Relaxed structures: amorphous Al80Si20 oxynitride with 18% N

A learned potential made each cell by melting and quenching, and DFT then relaxed it at 0 K.

A cell of the glass, with its volume free (Al33N11O49Si8), relaxed in r2SCAN+rVV10:
101
Lattice="10.2849 0 0 0 10.2849 0 0 0 10.2849" pbc="T T T"
Al 7.563 9.708 0.016
O 4.407 3.867 0.075
Al 0.239 10.144 0.077
Al 2.771 3.74 0.545
O 3.633 1.155 0.746
Al 9.124 2.343 0.749
O 9.502 3.992 1.025
Al 8.616 5.446 0.959
O 0.213 1.293 1.189
O 5.447 7.13 1.445
O 0.475 8.87 1.365
N 6.906 4.842 1.583
O 2.731 7.503 1.556
N 7.475 9.402 1.878
O 7.912 2.098 2.147
O 2.362 3.463 2.209
O 4.581 9.598 2.198
Si 3.632 0.65 2.307
N 8.784 6.665 2.444
Al 9.319 8.554 2.534
Al 6.761 6.427 2.622
O 2.153 0.082 2.734
Al 1.721 8.49 2.711
Al 4.098 7.233 2.78
Si 6.049 9.256 2.836
Al 0.632 1.023 2.922
Al 7.499 3.65 2.886
Al 7.943 0.648 3.151
O 1.029 5.455 3.199
O 3.766 5.554 3.185
O 9.541 10.274 3.2
O 4.144 1.747 3.32
Si 2.451 4.639 3.29
Si 9.725 5.636 3.536
O 8.918 4.238 3.731
N 5.833 7.827 3.742
O 6.245 0.306 3.801
O 0.334 8.138 3.767
O 3.036 8.119 3.972
Al 5.458 1.804 4.44
O 6.395 3.323 4.351
O 0.648 1.847 4.482
O 6.944 5.892 4.583
O 2.578 3.967 4.823
O 8.055 1.266 4.876
O 9.798 6.175 5.129
N 8.139 8.534 5.112
Si 6.789 7.472 5.169
Al 9.936 7.948 5.436
Al 9.402 1.988 5.669
Al 1.557 2.794 5.719
Al 6.573 4.553 5.697
Al 3.082 8.09 5.731
O 4.781 1.677 6.03
Al 8.093 10.123 5.999
O 10.186 3.485 6.072
Al 3.289 4.583 6.377
N 1.256 8.394 6.399
O 9.734 0.384 6.527
O 2.231 0.932 6.545
Al 9.678 5.117 6.505
O 5.068 4.618 6.641
N 3.198 6.422 6.652
N 4.244 9.275 6.67
Si 3.879 0.596 6.773
N 6.212 7.264 6.817
N 7.912 4.919 7.059
Al 0.95 10.018 7.138
O 8.05 2.281 7.231
O 6.965 0.009 7.377
N 2.258 3.398 7.374
Al 1.663 6.981 7.52
O 9.046 7.478 7.478
Al 5.859 8.912 7.566
O 0.622 5.581 7.661
Al 4.809 6.179 7.673
Si 8.228 3.643 8.125
Al 7.552 6.555 8.087
O 3.862 1.09 8.445
Al 2.196 1.862 8.447
Al 7.205 1.427 8.59
O 1.153 0.328 8.828
O 9.681 3.599 8.776
Al 1.09 4.199 8.788
O 6.099 5.871 9.074
Al 9.715 7.575 9.105
O 7.023 3.288 9.222
O 3.877 6.771 9.205
O 1.216 7.614 9.169
O 6.611 8.43 9.246
O 8.643 6.309 9.701
O 9.18 9.104 9.749
O 6.056 0.679 9.791
O 1.728 2.774 9.815
Si 4.454 0.39 9.858
O 8.442 1.108 9.874
O 4.226 9.117 9.851
O 1.877 5.191 10.136
Al 5.216 7.593 10.06
Al 2.421 6.85 10.244
Al 5.986 4.451 10.264

A cell of the glass, with its volume free (Al32N10O49Si8), relaxed in r2SCAN+rVV10:
99
Lattice="10.3658 0 0 0 10.3658 0 0 0 10.3658" pbc="T T T"
O 6.119 1.168 0.239
N 1.102 0.816 0.42
N 3.664 2.029 0.55
Al 2.711 3.567 0.561
Al 8.761 8.751 0.698
Al 7.179 4.77 0.847
O 8.654 0.185 0.946
N 1.438 6.242 0.901
Al 6.019 7.683 0.895
Al 1.209 8.03 0.86
Si 2.567 0.899 1.256
Al 9.935 1.454 1.266
O 1.156 3.398 1.416
Al 5.325 2.122 1.495
Al 0.109 4.966 1.513
O 3.593 10.004 1.504
O 6.04 3.67 1.64
O 3.544 4.52 1.743
O 8.727 4.965 1.793
N 6.412 6.17 1.827
O 5.926 9.012 2.141
Al 2.406 5.744 2.382
N 8.624 7.969 2.427
Al 5.025 5.172 2.533
O 0.981 8.818 2.497
O 2.082 1.256 2.83
Si 4.638 9.876 2.845
Al 8 6.266 2.859
O 3.83 6.641 2.879
O 5.028 1.183 2.953
O 9.982 2.049 3.023
Al 1.249 3.02 3.227
N 0.857 5.082 3.295
Al 7.334 9.048 3.389
Al 1.908 9.979 3.585
Al 9.909 8.726 3.683
O 8.667 10.163 3.724
N 3.516 9.354 3.98
O 7.167 2.33 4.128
O 5.068 4.551 4.209
O 2.599 3.395 4.321
Al 3.512 7.599 4.301
Al 8.808 1.468 4.387
O 5.929 9.858 4.353
O 7.916 5.496 4.539
Al 5.758 1.325 4.622
Si 0.792 5.927 4.805
O 9.929 7.125 4.776
O 0.676 9.835 4.818
O 7.344 7.952 4.857
Al 7.464 3.874 5.021
Si 3.912 3.818 5.103
N 2.181 6.764 5.188
O 9.081 3.097 5.317
O 4.704 2.483 5.62
O 4.694 7.361 5.614
Al 5.921 8.596 5.713
Al 8.385 6.883 5.819
O 0.418 4.835 6.009
O 8.997 0.625 6.141
O 6.383 0.982 6.214
Al 0.354 0.334 6.341
O 0.906 2.041 6.285
Si 10.291 3.331 6.387
O 3.584 4.71 6.541
Al 3.299 6.629 6.614
O 6.746 3.938 6.74
Al 7.63 0.317 7.25
Al 5.926 2.352 7.163
O 9.122 7.87 7.239
O 6.624 9.069 7.23
O 7.298 6.405 7.308
O 0.819 9.73 7.766
O 9.652 3.374 7.873
O 3.592 7.658 7.947
Si 6.744 5.067 8.04
O 1.21 6.576 8.094
Al 3.92 4.167 8.216
Al 0.219 7.986 8.157
O 7.147 1.738 8.347
O 4.567 2.53 8.305
Al 7.716 8.259 8.356
O 5.235 5.216 8.568
O 8.315 9.999 8.771
O 4.262 10.065 8.88
Si 3.781 8.557 9.246
Si 9.104 3.741 9.332
O 2.579 4.349 9.336
N 7.625 4.554 9.41
Al 4.668 1.221 9.521
Al 1.326 5.638 9.508
Al 0.931 9.934 9.532
Al 7.774 0.99 9.879
O 10.246 4.705 9.985
N 10.227 8.446 10.004
O 2.304 8.801 9.969
O 7.385 7.992 10.122
O 8.991 2.404 10.321
O 4.623 7.735 10.316

A cell of the glass, with its volume free (Al33N11O49Si8), relaxed in r2SCAN+rVV10:
101
Lattice="10.3925 0 0 0 10.3925 0 0 0 10.3925" pbc="T T T"
Al 2.165 4.113 0.103
O 2.877 8.54 0.148
Al 10.163 0.249 0.153
O 1.901 5.903 0.185
O 8.754 9.27 0.166
Al 5.038 1.256 0.585
O 0.615 3.373 0.624
O 6.493 8.139 0.661
N 5.942 2.855 0.776
N 4.78 6.198 0.762
O 6.654 0.437 0.892
Al 2.339 10.155 0.862
Al 4.832 4.25 0.97
Al 3.095 6.935 0.967
Si 7.391 9.392 1.071
Al 7.458 2.148 1.53
O 3.139 3.754 1.548
O 0.683 9.975 1.545
O 9.289 1.292 1.653
N 3.617 0.713 1.844
O 8.573 3.621 1.837
Al 10.282 2.879 2.176
O 8.462 6.311 2.536
Al 3.029 2.347 2.554
Al 5.205 6.335 2.613
O 5.382 4.638 2.742
O 3.377 6.623 2.724
N 7.856 9.452 2.705
Al 9.768 10.051 2.846
Si 8.651 4.804 2.992
O 1.327 2.194 3.058
O 6.825 1.842 3.225
O 2.532 8.858 3.252
O 10.212 4.412 3.437
Al 8.195 7.762 3.51
Al 3.529 10.257 3.533
Al 6.707 0.148 3.666
Al 5.827 3.289 3.744
O 6.21 7.322 3.661
O 9.955 8.505 3.65
O 4.149 2.494 3.917
Si 2.665 7.426 3.993
O 5.162 9.778 4.014
O 7.583 4.341 4.127
O 1.255 6.639 4.248
O 9.902 0.871 4.395
Al 1.15 1.665 4.808
Al 5.298 8.221 4.913
N 2.722 0.612 5.037
Al 0.851 4.983 4.952
Al 10.37 7.655 5.184
O 7.428 0.15 5.265
N 3.738 7.408 5.294
O 8.527 7.469 5.254
O 0.83 3.237 5.504
O 5.762 3.281 5.522
Si 8.756 1.042 5.592
Al 4.273 2.057 5.702
Al 7.394 3.887 5.822
O 2.376 4.979 6.001
O 1.033 8.831 6.012
O 8.496 2.535 6.057
O 10.295 5.893 6.196
O 6.295 8.337 6.32
Si 2.001 10.085 6.345
O 5.235 0.913 6.631
Al 3.428 6.217 6.643
Al 7.522 7.054 6.64
O 9.104 0.045 6.837
Al 1.803 3.523 6.96
N 7.688 5.263 7.006
Al 7.366 9.66 7.026
N 1.274 1.091 7.085
N 3.402 2.704 7.302
O 4.654 5.247 7.468
O 3.011 9.712 7.636
Al 9.505 5.274 7.692
O 8.118 8.207 7.889
Al 10.296 0.473 8.018
Si 4.396 3.803 8.128
O 2.553 6.995 8.067
Si 5.669 1.21 8.164
O 7.029 0.393 8.329
O 5.945 3.095 8.271
Al 2.827 1.08 8.445
N 0.999 4.257 8.486
Al 7.116 4.512 8.632
Al 3.418 8.424 8.771
Al 1.31 6.086 8.91
O 10.032 6.647 8.863
O 5.035 7.847 8.91
O 8.778 4.082 8.959
O 0.161 9.468 9.039
Al 9.315 8.245 9.138
N 4.474 0.92 9.295
O 9.709 1.519 9.325
Al 10.164 3.206 9.468
O 3.77 4.013 9.632
O 6.846 5.925 9.57
O 1.81 0.846 9.939
Si 5.794 7.022 10.066

A cell of the glass, with its volume free (Al33N11O49Si8), relaxed in r2SCAN+rVV10:
101
Lattice="10.2125 0 0 0 10.2125 0 0 0 10.2125" pbc="T T T"
N 5.955 8.131 0.007
O 8.317 3.295 0.091
O 8.526 0.656 0.211
O 5.39 3.148 0.382
O 1.826 7.555 0.407
O 1.506 9.985 0.441
Al 6.913 2.121 0.507
Al 1.063 6.04 0.608
Al 1.232 1.499 0.677
Al 8.491 4.95 0.743
O 6.134 0.494 0.935
O 2.609 2.593 0.871
Al 5.319 4.904 0.965
O 9.609 6.44 1.167
O 4.329 6.476 1.426
Si 5.058 7.941 1.366
O 8.267 8.706 1.383
O 6.947 5.305 1.707
Al 2.099 8.755 1.722
N 3.961 9.214 1.717
Al 9.334 10.201 1.794
O 1.748 5.293 2.04
Si 4.976 0.228 2.126
N 0.099 1.523 2.13
Si 9.317 7.692 2.164
O 9.481 4.243 2.284
O 7.287 2.4 2.354
Al 3.242 3.033 2.425
O 4.409 1.744 2.52
O 4.261 4.42 2.469
N 0.326 8.806 2.512
Al 8.954 2.66 2.802
Al 3.263 5.916 2.783
O 6.094 7.764 2.753
O 2.576 7.616 3.105
Al 6.926 6.233 3.241
Al 0.734 4.55 3.272
Al 5.984 1.993 3.445
N 5.87 0.166 3.636
O 1.885 3.113 3.578
N 8.545 7.172 3.646
O 8.59 10.077 3.585
Al 7.111 9.006 3.693
Al 0.824 1.705 3.803
Al 10.108 9.255 4.339
O 2.656 5.723 4.524
O 1.333 0.215 4.582
N 9.534 2.408 4.632
O 5.682 3.137 4.616
O 10.099 5.105 4.727
Si 2.284 7.301 4.689
N 6.433 5.757 4.912
O 0.611 7.587 4.976
Si 9.44 6.568 5.073
O 3.942 1.172 5.326
O 6.564 8.685 5.388
Si 5.941 4.347 5.611
Al 2.724 10.132 5.627
Al 5.55 10.202 5.572
N 3.098 8.348 5.701
Al 8.739 1.129 5.83
O 9.326 9.638 5.952
Al 6.808 7.113 6.123
O 6.916 1.136 6.182
Al 10.206 3.431 6.151
Al 3.615 2.685 6.388
O 4.483 4.377 6.421
N 8.641 6.903 6.547
O 1.876 3.172 6.617
O 6.918 3.718 6.827
O 0.148 4.836 7.194
O 4.821 9.674 7.205
O 2.467 0.698 7.296
N 9.463 2.043 7.264
Al 3.786 7.706 7.287
Si 6.477 2.229 7.388
O 5.538 6.904 7.432
Al 9.283 8.65 7.537
O 4.873 2.171 7.563
O 2.953 6.144 7.724
Al 0.804 1.223 7.853
Al 1.762 4.675 8.039
Al 4.409 5.173 8.077
Al 9.508 6.004 8.193
O 0.296 9.823 8.281
Si 3.7 10.21 8.258
O 0.202 7.492 8.44
O 3.005 8.747 8.571
O 7.809 8.651 8.561
O 7.112 1.789 8.796
O 3.274 3.9 8.772
Al 8.967 2.056 9.146
Al 6.606 6.909 9.083
O 8.116 5.863 9.315
Al 1.302 8.681 9.286
O 0.59 2.078 9.391
O 3.867 0.898 9.529
O 0.727 5.071 9.471
O 5.462 5.46 9.454
Al 3.897 2.606 9.793
Al 7.288 9.402 10.144

A cell of the glass, with its volume free (Al33N11O51Si9), relaxed in r2SCAN+rVV10:
104
Lattice="10.4531 0 0 0 10.4531 0 0 0 10.4531" pbc="T T T"
O 8.034 0.509 0.033
Si 4.568 8.816 0.212
Al 6.706 7.492 0.311
O 4.49 10.402 0.369
O 8.576 3.286 0.715
O 1.883 10.309 0.945
Al 0.855 2.606 1.039
N 2.739 5.693 1.083
Si 9.704 7.776 1.248
Al 3.395 0.794 1.403
O 10.168 1.326 1.436
O 5.122 4.15 1.364
N 9.999 6.135 1.406
N 5.238 7.849 1.378
O 8.026 7.977 1.424
Al 8.34 1.463 1.487
O 2.469 2.279 1.757
Al 9.269 4.547 1.794
Al 1.196 5.676 2.05
Si 3.907 5.105 2.089
O 6.56 1.976 2.182
Al 0.658 0.032 2.311
O 0.515 3.905 2.297
N 10.075 8.94 2.448
Al 6.382 3.647 2.573
O 8.102 0.367 2.907
Al 8.224 9.056 2.915
O 4.204 0.343 2.985
O 7.969 4.445 3.003
O 5.036 5.9 3.062
Al 6.232 0.479 3.248
Al 5.447 7.674 3.18
N 3.105 4.445 3.442
O 6.484 9.126 3.421
Al 1.918 2.962 3.516
O 1.266 6.634 3.58
O 1.726 9.422 3.589
O 1.001 1.325 3.662
Al 0.372 8.184 3.963
Al 3.386 9.611 4.06
O 8.775 7.826 4.223
O 4.108 8.078 4.294
O 6.023 3.867 4.39
Al 4.584 4.871 4.518
Al 7.742 4.327 4.787
Al 2.027 5.585 4.849
O 5.764 0.922 4.942
O 6.263 6.949 4.905
O 1.106 3.988 4.961
Al 1.247 0.305 5.088
O 2.871 2.508 5.162
Si 7.783 7.217 5.355
Al 4.133 1.373 5.53
O 0.13 9.361 5.47
O 8.561 3.183 5.654
O 8.478 5.753 5.711
N 2.978 10.405 5.68
N 3.786 5.674 5.905
Al 4.608 7.509 5.948
O 0.922 6.37 6.051
O 8.26 0.541 6.151
O 0.576 1.622 6.29
Si 1.549 3.038 6.261
Al 6.324 0.31 6.539
O 7.932 8.319 6.544
Al 9.174 9.541 6.461
Al 9.253 1.993 6.577
O 5.49 9.068 6.637
Al 9.905 5.567 6.918
O 3.22 7.93 7.025
O 4.913 1.637 7.136
O 0.269 3.955 7.257
Al 2.93 9.662 7.356
Al 1.528 7.321 7.487
N 2.681 3.257 7.642
Al 3.489 5.082 7.617
O 6.378 6.513 7.575
O 10.085 7.253 7.758
Al 6.549 8.402 7.972
O 1.461 9.041 8.213
O 6.888 10.358 8.204
Si 3.769 1.981 8.339
O 9.341 9.778 8.289
O 8.849 1.919 8.376
O 8.682 5.032 8.422
O 3.044 0.543 8.509
N 1.983 5.861 8.547
Al 1.324 4.146 8.707
Si 7.391 6.05 8.768
Si 8.221 0.466 8.936
Si 9.496 8.18 8.968
O 6.699 3.403 9.11
O 4.389 5.303 9.149
N 7.925 7.663 9.202
Al 8.383 3.431 9.366
O 5.537 8.368 9.43
O 4.229 2.631 9.717
Al 3.101 6.351 9.925
O 0.578 3.318 9.969
Al 5.351 4.02 9.974
Al 1.602 9.21 10.008
O 3.082 8.175 10.15
O 6.739 5.723 10.25
N 10.448 8.379 10.3

A cell of the glass, with its volume free (Al33N11O49Si8), relaxed in r2SCAN+rVV10:
101
Lattice="10.355 0 0 0 10.355 0 0 0 10.355" pbc="T T T"
N 4.718 10.103 0.02
O 0.475 0.843 0.128
Al 8.655 5.002 0.067
Al 4.206 1.459 0.271
N 2.193 3.945 0.335
Al 6.151 6.837 0.546
Al 1.417 5.518 0.607
Al 9.4 1.722 0.78
O 5.463 2.538 0.939
O 10.079 5.62 0.913
Al 8.424 8.745 0.916
O 7.273 4.323 1.11
O 6.614 8.647 1.056
O 1.452 9.196 1.172
Al 2.47 7.785 1.277
O 4.191 7.842 1.43
Si 5.086 9.209 1.411
N 2.971 1.557 1.605
O 8.791 10.316 1.722
Al 1.325 0.581 1.815
Si 2.081 3.037 1.764
O 8.888 7.571 2.118
N 0.579 2.315 2.187
O 8.429 2.312 2.272
Al 6.708 2.958 2.286
N 1.723 6.45 2.328
O 6.361 6.627 2.422
Al 10.133 6.361 2.569
O 4.821 9.959 2.789
Al 3.562 0.748 3.125
O 2.663 4.079 3.073
Al 8.035 0.525 3.242
O 5.661 4.085 3.318
O 9.721 4.781 3.283
Al 9.765 3.044 3.35
O 1.971 0.048 3.534
O 6.574 1.508 3.478
Si 2.548 5.693 3.632
Si 5.806 5.705 3.646
Al 7.89 7.503 3.603
O 4.09 1.954 4.205
O 7.901 9.191 4.182
N 4.186 5.921 4.259
O 9.517 6.909 4.328
Al 4.147 3.711 4.528
N 7.1 6.102 4.737
O 8.993 0.943 4.759
O 8.358 3.363 4.753
Al 8.786 5.154 4.785
Al 5.653 1.646 4.946
O 1.887 6.454 5.014
O 0.317 2.721 5.139
Al 1.759 9.953 5.245
O 0.348 8.88 5.402
O 3.233 8.834 5.505
Al 9.072 9.608 5.532
O 5.593 0.125 5.709
Si 9.174 2.309 5.746
O 2.89 3.914 5.674
Al 3.55 6.959 5.741
O 5.532 3.154 5.848
Al 0.257 6.989 5.793
O 9.918 5.279 6.133
O 5.312 7.835 6.115
Al 1.792 2.695 6.172
Si 4.671 9.322 6.2
N 2.12 0.916 6.447
Al 6.74 6.794 6.438
O 8.179 7.486 7.077
O 8.971 10.314 7.061
N 9.003 2.766 7.338
Al 5.56 3.85 7.446
O 5.838 5.623 7.375
O 3.269 6.804 7.532
Al 10.078 4.298 7.586
O 0.451 7.25 7.579
O 1.318 3.524 7.784
O 4.215 9.682 7.772
Al 2.699 0.388 8.041
O 4.04 4.246 8.375
Al 1.929 7.569 8.392
O 6.667 9.568 8.401
Al 4.574 6.03 8.63
Al 9.043 7.121 8.591
Al 8.326 9.955 8.576
Si 8.17 2.551 8.811
N 6.635 3.225 8.76
O 9.44 5.378 8.788
O 1.848 9.33 8.759
Al 2.606 3.417 8.992
Si 5.271 9.253 9.035
O 3.254 1.729 9.094
O 5.158 7.648 9.287
O 8.279 1.078 9.567
N 9.315 8.74 9.629
O 9.124 3.225 10.042
Al 0.572 9.552 9.974
O 7.721 6.571 10.056
O 2.055 6.923 10.051
Al 5.977 3.924 10.307
O 5.139 5.472 10.297
